Relaxed structures from a DFT study of CH3CH2CH2CH adsorbed on Si-terminated hexagonal MoSi2(10-11)

They can include metastable forms and reference structures, such as a clean host or a free molecule. Learned potentials proposed many of the starting structures, and made any amorphous part.

A slab (C4H8Mo18Si42), relaxed in rev-vdW-DF2 with the first 27 atoms held:
72
Lattice="10.3614 0 0 -1.1248 10.3002 0 0 0 25" pbc="T T F"
Si 4.466 0.665 6
Si 9.451 2.389 6.018
Si 7.545 4.098 6
Si 2.169 5.822 6.018
Si 0.262 7.532 6
Si 5.248 9.255 6.018
Si 1.502 1.751 6.596
Si 4.58 5.184 6.596
Si 7.659 8.617 6.596
Si 7.383 1.099 7.139
Mo 5.476 2.832 7.148
Si 0.1 4.532 7.139
Mo 8.555 6.265 7.148
Si 3.179 7.965 7.139
Mo 1.273 9.699 7.148
Mo 9.818 0.487 7.717
Mo 2.536 3.92 7.717
Mo 5.614 7.354 7.717
Si 3.408 1.566 8.296
Mo 8.417 3.292 8.287
Si 6.487 4.999 8.296
Mo 1.134 6.726 8.287
Si -0.796 8.433 8.296
Mo 4.213 10.159 8.287
Si 0.491 2.657 8.839
Si 3.57 6.09 8.839
Si 6.649 9.524 8.839
Si 1.387 0.374 9.375
Si 6.358 2.099 9.429
Si 4.471 3.808 9.375
Si 9.443 5.54 9.427
Si 7.545 7.235 9.378
Si 2.159 8.98 9.424
Si 8.766 1.477 10.087
Si 1.481 4.909 10.075
Si 4.552 8.351 10.072
Mo 2.34 2.557 10.478
Mo 5.419 5.987 10.512
Mo 8.499 9.423 10.478
Si 4.276 0.837 10.598
Si 7.358 4.267 10.557
Si 0.069 7.708 10.584
Mo 6.71 0.187 11.204
Mo 9.786 3.617 11.168
Mo 2.477 7.066 11.162
Mo 5.265 3.051 11.618
Mo 8.337 6.478 11.622
Mo 1.062 9.921 11.612
Si 0.318 1.273 11.834
Si 3.368 4.69 11.809
Si 6.474 8.141 11.792
Si 7.654 2.445 12.238
Si 0.377 5.842 12.23
Si 3.449 9.258 12.264
Si 8.773 0.002 12.822
Si 3.221 1.74 12.827
Si 1.48 3.442 12.826
Si 6.389 5.129 12.843
Si 4.471 6.945 12.768
Si 9.406 8.595 12.82
C 5.316 6.048 14.217
H 3.921 4.463 14.722
H 5.976 6.772 14.725
H 2.824 7.482 15.019
C 4.584 5.179 15.238
H 1.883 5.989 15.208
C 2.554 6.688 15.733
H 5.339 4.567 15.765
C 3.779 5.963 16.285
H 1.979 7.165 16.54
H 4.446 6.685 16.789
H 3.456 5.25 17.062

A slab (C4H8Mo18Si42), relaxed in rev-vdW-DF2 with the first 27 atoms held:
72
Lattice="10.3614 0 0 -1.1248 10.3002 0 0 0 25" pbc="T T F"
Si 4.466 0.665 6
Si 9.451 2.389 6.018
Si 7.545 4.098 6
Si 2.169 5.822 6.018
Si 0.262 7.532 6
Si 5.248 9.255 6.018
Si 1.502 1.751 6.596
Si 4.58 5.184 6.596
Si 7.659 8.617 6.596
Si 7.383 1.099 7.139
Mo 5.476 2.832 7.148
Si 0.1 4.532 7.139
Mo 8.555 6.265 7.148
Si 3.179 7.965 7.139
Mo 1.273 9.699 7.148
Mo 9.818 0.487 7.717
Mo 2.536 3.92 7.717
Mo 5.614 7.354 7.717
Si 3.408 1.566 8.296
Mo 8.417 3.292 8.287
Si 6.487 4.999 8.296
Mo 1.134 6.726 8.287
Si -0.796 8.433 8.296
Mo 4.213 10.159 8.287
Si 0.491 2.657 8.839
Si 3.57 6.09 8.839
Si 6.649 9.524 8.839
Si 1.392 0.374 9.374
Si 6.363 2.106 9.428
Si 4.466 3.802 9.379
Si 9.441 5.546 9.424
Si 7.545 7.241 9.375
Si 2.155 8.965 9.429
Si 8.762 1.478 10.076
Si 1.474 4.918 10.072
Si 4.563 8.344 10.087
Mo 2.341 2.554 10.511
Mo 5.419 5.99 10.478
Mo 8.497 9.424 10.478
Si 4.278 0.834 10.557
Si 7.351 4.274 10.584
Si 0.072 7.704 10.598
Mo 6.708 0.184 11.168
Mo 9.759 3.635 11.163
Mo 2.507 7.054 11.203
Mo 5.258 3.044 11.623
Mo 8.344 6.488 11.611
Mo 1.062 9.917 11.616
Si 0.289 1.257 11.804
Si 3.394 4.707 11.796
Si 6.477 8.141 11.836
Si 7.659 2.408 12.235
Si 3.451 9.313 12.238
Si 0.37 5.825 12.265
Si 8.764 0.013 12.828
Si 3.316 1.691 12.848
Si 1.398 3.515 12.762
Si 6.325 5.163 12.82
Si 4.569 6.871 12.822
Si 9.376 8.607 12.827
C 2.22 2.593 14.211
H 0.998 0.856 14.628
H 2.853 3.312 14.757
H 9.935 2.885 15.006
C 1.394 1.736 15.165
C 0.225 2.49 15.808
H 2.056 1.339 15.958
H 9.355 0.738 16.195
H 0.609 3.369 16.354
C 9.766 1.602 16.741
H 8.924 2.153 17.183
H 0.023 1.213 17.565

A slab (C4H8Mo18Si42), relaxed in rev-vdW-DF2 with the first 27 atoms held:
72
Lattice="10.3614 0 0 -1.1248 10.3002 0 0 0 25" pbc="T T F"
Si 4.466 0.665 6
Si 9.451 2.389 6.018
Si 7.545 4.098 6
Si 2.169 5.822 6.018
Si 0.262 7.532 6
Si 5.248 9.255 6.018
Si 1.502 1.751 6.596
Si 4.58 5.184 6.596
Si 7.659 8.617 6.596
Si 7.383 1.099 7.139
Mo 5.476 2.832 7.148
Si 0.1 4.532 7.139
Mo 8.555 6.265 7.148
Si 3.179 7.965 7.139
Mo 1.273 9.699 7.148
Mo 9.818 0.487 7.717
Mo 2.536 3.92 7.717
Mo 5.614 7.354 7.717
Si 3.408 1.566 8.296
Mo 8.417 3.292 8.287
Si 6.487 4.999 8.296
Mo 1.134 6.726 8.287
Si -0.796 8.433 8.296
Mo 4.213 10.159 8.287
Si 0.491 2.657 8.839
Si 3.57 6.09 8.839
Si 6.649 9.524 8.839
Si 1.386 0.37 9.38
Si 6.364 2.112 9.425
Si 4.467 3.807 9.375
Si 9.439 5.534 9.429
Si 7.549 7.241 9.374
Si 2.161 8.974 9.428
Si 8.76 1.482 10.069
Si 1.485 4.912 10.088
Si 4.561 8.345 10.079
Mo 2.341 2.557 10.479
Mo 5.419 5.991 10.477
Mo 8.498 9.416 10.511
Si 4.272 0.843 10.585
Si 7.354 4.275 10.594
Si 0.077 7.7 10.556
Mo 6.683 0.205 11.164
Mo 9.787 3.627 11.195
Mo 2.507 7.053 11.169
Mo 5.264 3.058 11.612
Mo 8.346 6.484 11.614
Mo 1.054 9.912 11.62
Si 0.302 1.268 11.815
Si 3.396 4.709 11.836
Si 6.453 8.128 11.811
Si 0.372 5.878 12.239
Si 3.456 9.281 12.233
Si 7.657 2.4 12.25
Si 8.699 0.092 12.771
Si 3.241 1.733 12.823
Si 1.484 3.441 12.822
Si 6.303 5.177 12.827
Si 4.57 6.883 12.827
Si -0.882 8.565 12.847
C 8.366 9.432 14.21
H 7.688 8.665 14.623
H 0.451 0.716 14.883
H 7.566 1.142 15.217
C 9.084 10.2 15.321
H 8.854 2.359 15.396
H -0.555 9.516 15.803
C 8.316 1.547 15.914
C 9.283 0.47 16.404
H 7.764 1.995 16.753
H 7.589 9.943 16.864
H 9.917 0.889 17.204

A slab (C4H8Mo18Si42), relaxed in rev-vdW-DF2 with the first 27 atoms held:
72
Lattice="10.3614 0 0 -1.1248 10.3002 0 0 0 25" pbc="T T F"
Si 4.466 0.665 6
Si 9.451 2.389 6.018
Si 7.545 4.098 6
Si 2.169 5.822 6.018
Si 0.262 7.532 6
Si 5.248 9.255 6.018
Si 1.502 1.751 6.596
Si 4.58 5.184 6.596
Si 7.659 8.617 6.596
Si 7.383 1.099 7.139
Mo 5.476 2.832 7.148
Si 0.1 4.532 7.139
Mo 8.555 6.265 7.148
Si 3.179 7.965 7.139
Mo 1.273 9.699 7.148
Mo 9.818 0.487 7.717
Mo 2.536 3.92 7.717
Mo 5.614 7.354 7.717
Si 3.408 1.566 8.296
Mo 8.417 3.292 8.287
Si 6.487 4.999 8.296
Mo 1.134 6.726 8.287
Si -0.796 8.433 8.296
Mo 4.213 10.159 8.287
Si 0.491 2.657 8.839
Si 3.57 6.09 8.839
Si 6.649 9.524 8.839
Si 1.387 0.369 9.379
Si 6.363 2.113 9.425
Si 4.467 3.808 9.375
Si 9.438 5.534 9.429
Si 7.549 7.241 9.374
Si 2.16 8.974 9.428
Si 8.758 1.484 10.07
Si 1.484 4.912 10.088
Si 4.561 8.345 10.078
Mo 2.34 2.558 10.479
Mo 5.418 5.991 10.477
Mo 8.497 9.418 10.511
Si 4.271 0.843 10.585
Si 7.354 4.273 10.597
Si 0.076 7.701 10.556
Mo 6.681 0.204 11.161
Mo 9.787 3.627 11.198
Mo 2.506 7.052 11.168
Mo 5.263 3.057 11.613
Mo 8.345 6.484 11.615
Mo 1.054 9.912 11.62
Si 0.305 1.27 11.805
Si 3.395 4.708 11.836
Si 6.451 8.128 11.813
Si 0.372 5.88 12.239
Si 3.456 9.28 12.231
Si 7.654 2.396 12.26
Si 8.695 0.093 12.763
Si 3.241 1.732 12.823
Si 1.486 3.441 12.823
Si 6.301 5.178 12.827
Si 4.568 6.883 12.827
Si -0.881 8.559 12.852
C 8.378 9.449 14.206
H 7.694 8.708 14.651
H 0.63 0.608 14.791
H 8.726 1.569 15.32
C 9.079 10.296 15.266
C 9.257 0.917 16.04
H -0.762 9.625 15.975
H 8.478 0.313 16.536
H 0.384 2.414 16.569
C 9.99 1.782 17.062
H 9.297 2.443 17.601
H 0.149 1.161 17.808

A slab (C4H8Mo18Si42), relaxed in rev-vdW-DF2 with the first 27 atoms held:
72
Lattice="10.3614 0 0 -1.1248 10.3002 0 0 0 25" pbc="T T F"
Si 4.466 0.665 6
Si 9.451 2.389 6.018
Si 7.545 4.098 6
Si 2.169 5.822 6.018
Si 0.262 7.532 6
Si 5.248 9.255 6.018
Si 1.502 1.751 6.596
Si 4.58 5.184 6.596
Si 7.659 8.617 6.596
Si 7.383 1.099 7.139
Mo 5.476 2.832 7.148
Si 0.1 4.532 7.139
Mo 8.555 6.265 7.148
Si 3.179 7.965 7.139
Mo 1.273 9.699 7.148
Mo 9.818 0.487 7.717
Mo 2.536 3.92 7.717
Mo 5.614 7.354 7.717
Si 3.408 1.566 8.296
Mo 8.417 3.292 8.287
Si 6.487 4.999 8.296
Mo 1.134 6.726 8.287
Si -0.796 8.433 8.296
Mo 4.213 10.159 8.287
Si 0.491 2.657 8.839
Si 3.57 6.09 8.839
Si 6.649 9.524 8.839
Si 1.387 0.374 9.375
Si 6.358 2.099 9.429
Si 4.471 3.808 9.374
Si 9.442 5.54 9.428
Si 7.545 7.236 9.379
Si 2.159 8.98 9.424
Si 8.767 1.478 10.087
Si 1.48 4.911 10.076
Si 4.552 8.351 10.072
Mo 2.339 2.558 10.478
Mo 5.42 5.987 10.511
Mo 8.498 9.423 10.478
Si 4.275 0.838 10.598
Si 7.357 4.267 10.557
Si 0.068 7.708 10.584
Mo 6.71 0.188 11.203
Mo 9.786 3.617 11.168
Mo 2.476 7.069 11.163
Mo 5.265 3.05 11.616
Mo 8.336 6.478 11.623
Mo 1.061 9.921 11.611
Si 0.319 1.275 11.836
Si 3.368 4.691 11.804
Si 6.474 8.141 11.795
Si 7.654 2.446 12.238
Si 0.376 5.841 12.235
Si 3.448 9.259 12.265
Si 8.772 0.005 12.822
Si 3.218 1.74 12.827
Si 1.481 3.446 12.828
Si 6.394 5.125 12.849
Si 4.477 6.951 12.761
Si 9.404 8.597 12.82
C 5.298 6.029 14.211
H 4.067 4.298 14.63
H 5.932 6.747 14.756
H 2.653 6.338 15
C 4.467 5.178 15.165
C 3.3 5.939 15.805
H 5.125 4.78 15.96
H 2.057 4.195 16.191
H 3.687 6.817 16.35
C 2.472 5.058 16.736
H 1.632 5.615 17.175
H 3.085 4.666 17.563
